Relaxed structures from a DFT study of SiH4 adsorbed on W(110)

They can include metastable forms and reference structures, such as a clean host or a free molecule. Learned potentials proposed many of the starting structures, and made any amorphous part.

A slab (H4SiW64), relaxed in rev-vdW-DF2 with the first 32 atoms held:
69
Lattice="10.9878 0 0 -3.6626 10.3594 0 0 0 22.5" pbc="T T F"
W 0 0 6
W 2.747 0 6
W 5.494 0 6
W 8.241 0 6
W -0.916 2.59 6
W 1.831 2.59 6
W 4.578 2.59 6
W 7.325 2.59 6
W -1.831 5.18 6
W 0.916 5.18 6
W 3.663 5.18 6
W 6.41 5.18 6
W -2.747 7.769 6
W 0 7.769 6
W 2.747 7.769 6
W 5.494 7.769 6
W 0.916 1.295 8.243
W 3.663 1.295 8.243
W 6.41 1.295 8.243
W 9.156 1.295 8.243
W 0 3.885 8.243
W 2.747 3.885 8.243
W 5.494 3.885 8.243
W 8.241 3.885 8.243
W -0.916 6.475 8.243
W 1.831 6.475 8.243
W 4.578 6.475 8.243
W 7.325 6.475 8.243
W -1.831 9.064 8.243
W 0.916 9.064 8.243
W 3.663 9.064 8.243
W 6.41 9.064 8.243
W 0.013 0 10.492
W 2.765 0.013 10.468
W 1.826 2.596 10.494
W 4.579 2.589 10.497
W 7.33 2.584 10.487
W 10.069 2.591 10.485
W 0.909 5.184 10.492
W 3.654 5.182 10.494
W 6.403 5.158 10.468
W 9.15 5.184 10.496
W -0.007 7.774 10.497
W 2.744 7.772 10.485
W 5.498 7.757 10.492
W 8.233 7.775 10.475
W 1.838 10.357 10.487
W 4.59 10.351 10.495
W 0.911 1.321 12.64
W 3.668 1.301 12.645
W 5.49 3.878 12.645
W 4.552 6.47 12.64
W 6.414 1.292 12.655
W 9.154 1.311 12.668
W -0.006 3.9 12.666
W 2.743 3.887 12.664
W 8.251 3.864 12.66
W 7.316 6.434 12.7
W -0.901 6.465 12.676
W 1.815 6.475 12.665
W -1.796 9.086 12.701
W 0.939 9.061 12.66
W 3.647 9.062 12.668
W 6.348 9.108 12.725
H 7.069 6.466 14.503
H -1.915 9.321 14.502
Si 7.862 8.038 14.568
H 6.435 9.048 14.579
H 7.988 7.95 16.048

A slab (H4SiW64), relaxed in rev-vdW-DF2 with the first 32 atoms held:
69
Lattice="10.9878 0 0 -3.6626 10.3594 0 0 0 22.5" pbc="T T F"
W 0 0 6
W 2.747 0 6
W 5.494 0 6
W 8.241 0 6
W -0.916 2.59 6
W 1.831 2.59 6
W 4.578 2.59 6
W 7.325 2.59 6
W -1.831 5.18 6
W 0.916 5.18 6
W 3.663 5.18 6
W 6.41 5.18 6
W -2.747 7.769 6
W 0 7.769 6
W 2.747 7.769 6
W 5.494 7.769 6
W 0.916 1.295 8.243
W 3.663 1.295 8.243
W 6.41 1.295 8.243
W 9.156 1.295 8.243
W 0 3.885 8.243
W 2.747 3.885 8.243
W 5.494 3.885 8.243
W 8.241 3.885 8.243
W -0.916 6.475 8.243
W 1.831 6.475 8.243
W 4.578 6.475 8.243
W 7.325 6.475 8.243
W -1.831 9.064 8.243
W 0.916 9.064 8.243
W 3.663 9.064 8.243
W 6.41 9.064 8.243
W 2.737 0.005 10.494
W 5.493 0 10.491
W 8.237 0.003 10.492
W -0.907 2.575 10.487
W 1.823 2.605 10.486
W 4.581 2.587 10.488
W 7.322 2.592 10.488
W -1.821 5.175 10.494
W 0.918 5.192 10.472
W 3.667 5.177 10.492
W 6.411 5.18 10.491
W -2.742 7.765 10.49
W -0.005 7.774 10.489
W 2.748 7.771 10.495
W 5.493 7.768 10.495
W 7.322 10.346 10.471
W 3.683 1.299 12.65
W 9.136 1.28 12.644
W 2.769 3.9 12.643
W 1.831 6.481 12.644
W 6.41 9.059 12.643
W 0.925 1.282 12.721
W 6.405 1.292 12.662
W -0.008 3.898 12.722
W 5.499 3.888 12.662
W 8.222 3.881 12.65
W -0.922 6.485 12.66
W 4.578 6.476 12.666
W 7.324 6.471 12.658
W -1.824 9.055 12.66
W 0.917 9.068 12.658
W 3.663 9.064 12.666
H 1.304 1.072 14.512
H -0.367 4.105 14.52
Si 0.473 2.593 14.896
H -0.609 2.097 15.808
H 1.575 3.091 15.783
